Relaxed crystal structures

Co3Ni9P4 (P1), relaxed in r2SCAN:
{"group": "P1", "cell": {"a": 4.33, "b": 6.668, "c": 6.651, "alpha": 84.05, "beta": 71.08, "gamma": 71.01}, "sites": [["Co", "1a", 0, 0, 0], ["Co", "1a", 0.2073, 0.9415, 0.6442], ["Co", "1a", 0.6589, 0.7908, 0.8536], ["Ni", "1a", 0.2609, 0.5874, 0.8767], ["Ni", "1a", 0.3292, 0.6402, 0.2211], ["Ni", "1a", 0.371, 0.0251, 0.2064], ["Ni", "1a", 0.3971, 0.3036, 0.4223], ["Ni", "1a", 0.5153, 0.1637, 0.7862], ["Ni", "1a", 0.686, 0.5744, 0.491], ["Ni", "1a", 0.8082, 0.9193, 0.4385], ["Ni", "1a", 0.9302, 0.3611, 0.7693], ["Ni", "1a", 0.9542, 0.3704, 0.1541], ["P", "1a", 0.1157, 0.6321, 0.5841], ["P", "1a", 0.5364, 0.3106, 0.0591], ["P", "1a", 0.8075, 0.7336, 0.1639], ["P", "1a", 0.9116, 0.2104, 0.482]]}

U3Co2Ni4 (Cmcm), relaxed in r2SCAN:
{"group": "Cmcm", "cell": {"a": 14.499, "b": 8.473, "c": 8.31}, "sites": [["U", "8f", 0, 0.3336, 0.0559], ["U", "16h", 0.3336, 0.3319, 0.0569], ["Co", "4a", 0, 0, 0], ["Co", "8e", 0.3321, 0, 0], ["Co", "4c", 0, 0.838, 0.25], ["Ni", "8g", 0.3321, 0.8368, 0.25], ["Ni", "8g", 0.0819, 0.0845, 0.25], ["Ni", "8g", 0.4154, 0.0804, 0.25], ["Ni", "8g", 0.2504, 0.0818, 0.25]]}

FeCo3Ni3 (R3m), relaxed in r2SCAN:
{"group": "R3m", "cell": {"a": 2.477, "c": 42.698}, "sites": [["Fe", "3a", 0, 0, 0], ["Co", "3a", 0, 0, 0.1428], ["Ni", "3a", 0, 0, 0.2852], ["Ni", "3a", 0, 0, 0.429], ["Co", "3a", 0, 0, 0.5707], ["Ni", "3a", 0, 0, 0.7147], ["Co", "3a", 0, 0, 0.8569]]}
